Relaxed crystal structures

Cs2Ni3S4 (P63/mmc), relaxed in r2SCAN+rVV10:
{"group": "P6_3/mmc", "cell": {"a": 5.81, "c": 14.953}, "sites": [["Cs", "4f", "1/3", "2/3", 0.0876], ["Ni", "6h", 0.8337, 0.6674, 0.25], ["S", "4e", 0, 0, 0.1548], ["S", "4f", "1/3", "2/3", 0.6549]]}

Tl2Hg3S4 (C2), relaxed in r2SCAN+rVV10:
{"group": "C2", "cell": {"a": 11.979, "b": 6.403, "c": 7.763, "beta": 119.84}, "sites": [["Tl", "4c", 0.8335, 0.954, 0.3522], ["Hg", "2a", 0, 0.0471, 0], ["Hg", "4c", 0.9372, 0.5344, 0.1463], ["S", "4c", 0.088, 0.273, 0.3182], ["S", "4c", 0.8089, 0.8025, 0.9324]]}

Hg3Au2S4 (I-42m), relaxed in r2SCAN+rVV10:
{"group": "I-42m", "cell": {"a": 5.794, "c": 13.421}, "sites": [["Au", "4e", 0, 0, 0.1065], ["Hg", "2b", 0, 0, 0.5], ["Hg", "4d", 0, 0.5, 0.25], ["S", "8i", 0.2767, 0.2767, 0.1343]]}

Cs2Pb3S4 (Ibam), relaxed in PBE:
{"group": "Ibam", "cell": {"a": 7.677, "b": 11.48, "c": 15.8}, "sites": [["Cs", "8j", 0.1952, 0.1209, 0], ["Pb", "4a", 0, 0, 0.25], ["Pb", "8g", 0, 0.3193, 0.25], ["S", "16k", 0.1664, 0.1682, 0.3559]]}

Cs2Pb3S4 (Ibam), relaxed in r2SCAN+rVV10:
{"group": "Ibam", "cell": {"a": 7.415, "b": 11.136, "c": 15.307}, "sites": [["Cs", "8j", 0.2169, 0.1009, 0], ["Pb", "4a", 0, 0, 0.25], ["Pb", "8g", 0, 0.3264, 0.25], ["S", "16k", 0.1647, 0.172, 0.36]]}

Cs2Pb3S4 (C2/c), relaxed in r2SCAN+rVV10:
{"group": "C2/c", "cell": {"a": 17.488, "b": 7.2, "c": 10.856, "beta": 119.97}, "sites": [["Cs", "8f", 0.2513, 0.019, 0.4045], ["Pb", "4e", 0, 0.1682, 0.25], ["Pb", "8f", 0.0209, 0.2594, 0.9355], ["S", "8f", 0.096, 0.4132, 0.2033], ["S", "8f", 0.114, 0.1089, 0.5611]]}

Hg3Au2S4 (I222), relaxed in r2SCAN+rVV10:
{"group": "I222", "cell": {"a": 6.13, "b": 6.744, "c": 10.679}, "sites": [["Hg", "2a", 0, 0, 0], ["Au", "4h", 0.5, 0.2679, 0], ["Hg", "4j", 0, 0.5, 0.1556], ["S", "8k", 0.2324, 0.2196, 0.1475]]}

Hg3Au2S4 (Pban), relaxed in r2SCAN:
{"group": "Pban", "origin": 1, "cell": {"a": 6.846, "b": 11.887, "c": 5.819}, "sites": [["Hg", "2a", 0, 0, 0], ["Au", "4h", 0.2608, 0, 0.5], ["Hg", "4i", 0, 0.3572, 0], ["S", "8m", 0.2187, 0.1414, 0.2341]]}

Hg3Au2S4 (I222), relaxed in r2SCAN:
{"group": "I222", "cell": {"a": 6.042, "b": 6.789, "c": 11.207}, "sites": [["Hg", "2a", 0, 0, 0], ["Au", "4h", 0.5, 0.2675, 0], ["Hg", "4j", 0, 0.5, 0.1531], ["S", "8k", 0.2331, 0.2195, 0.1438]]}

Hg3Au2S4 (Pban), relaxed in r2SCAN:
{"group": "Pban", "origin": 1, "cell": {"a": 6.107, "b": 10.997, "c": 6.771}, "sites": [["Hg", "2a", 0, 0, 0], ["Au", "4l", 0, 0.5, 0.267], ["Hg", "4j", 0, 0.147, 0.5], ["S", "8m", 0.2344, 0.1466, 0.2222]]}

Ag2Hg3S4 (I222), relaxed in r2SCAN:
{"group": "I222", "cell": {"a": 6.267, "b": 6.649, "c": 11.077}, "sites": [["Hg", "2a", 0, 0, 0], ["Ag", "4h", 0.5, 0.2791, 0], ["Hg", "4j", 0, 0.5, 0.1563], ["S", "8k", 0.2291, 0.2178, 0.1447]]}

Hg3Au2S4 (Pban), relaxed in r2SCAN+rVV10:
{"group": "Pban", "origin": 1, "cell": {"a": 6.211, "b": 10.363, "c": 6.698}, "sites": [["Hg", "2a", 0, 0, 0], ["Au", "4l", 0, 0.5, 0.2659], ["Hg", "4j", 0, 0.1521, 0.5], ["S", "8m", 0.2341, 0.1524, 0.2212]]}
